Relaxed surfaces of Sb2Li6O7 (P1)

Miller indices refer to the conventional cell with roughly a = 5.3 Å, b = 5.9 Å, c = 5.3 Å, alpha = 95.6°, beta = 113.4°, gamma = 93.5°. A slab's termination, or an adsorbate's site, needn't be the most stable one. Unless it was free, the lattice is the bulk crystal's, which may come from another functional.

A (10-1) slab (18 Li, 21 O and 6 Sb atoms), relaxed in r2SCAN with the first 15 atoms held:
45
Lattice="5.8729 0 0 -0.8743 5.8659 0 0 0 26.1333" pbc="T T F"
O 4.594 5.27 11.615
Li 0.028 3.805 11.676
Sb 0.813 1.035 11.867
O 4.987 2.098 11.923
Li 3.151 3.753 11.904
O 1.547 4.976 12.046
Li 3.882 0.536 12.083
Li 4.563 2.429 13.77
O 0.877 0.431 13.937
O 3.001 3.655 14.045
Sb 1.513 4.954 14.029
O 3.69 0.592 14.136
O 0.209 3.549 14.352
Li 4.498 4.953 14.396
Li 1.644 2.167 14.518
Li 2.911 3.899 7.243
O 1.614 5.27 7.158
Sb 3.599 0.961 7.331
Li 0.925 0.527 7.477
O 2.042 2.179 7.469
Li 0.392 3.875 7.57
O 4.551 4.916 7.59
O 3.9 0.594 9.341
Li 1.665 2.468 9.324
Sb 4.504 5.024 9.538
O 0.108 3.707 9.625
O 0.814 0.646 9.676
O 3.154 3.675 9.899
Li 1.589 5.044 9.892
Li 4.599 2.278 10.039
Li 2.955 3.706 16.083
O 1.651 5.182 16.094
Sb 3.745 0.951 16.356
Li 0.269 3.59 16.388
O 2.05 2.015 16.468
O 4.479 4.839 16.475
Li 0.941 0.439 16.576
O 3.824 0.351 18.373
Li 1.731 2.313 18.444
Sb 4.458 4.79 18.425
O 0.068 3.494 18.452
O 0.655 0.396 18.765
Li 1.484 4.96 18.846
Li 5.018 1.852 18.993
O 3.149 3.565 19.028
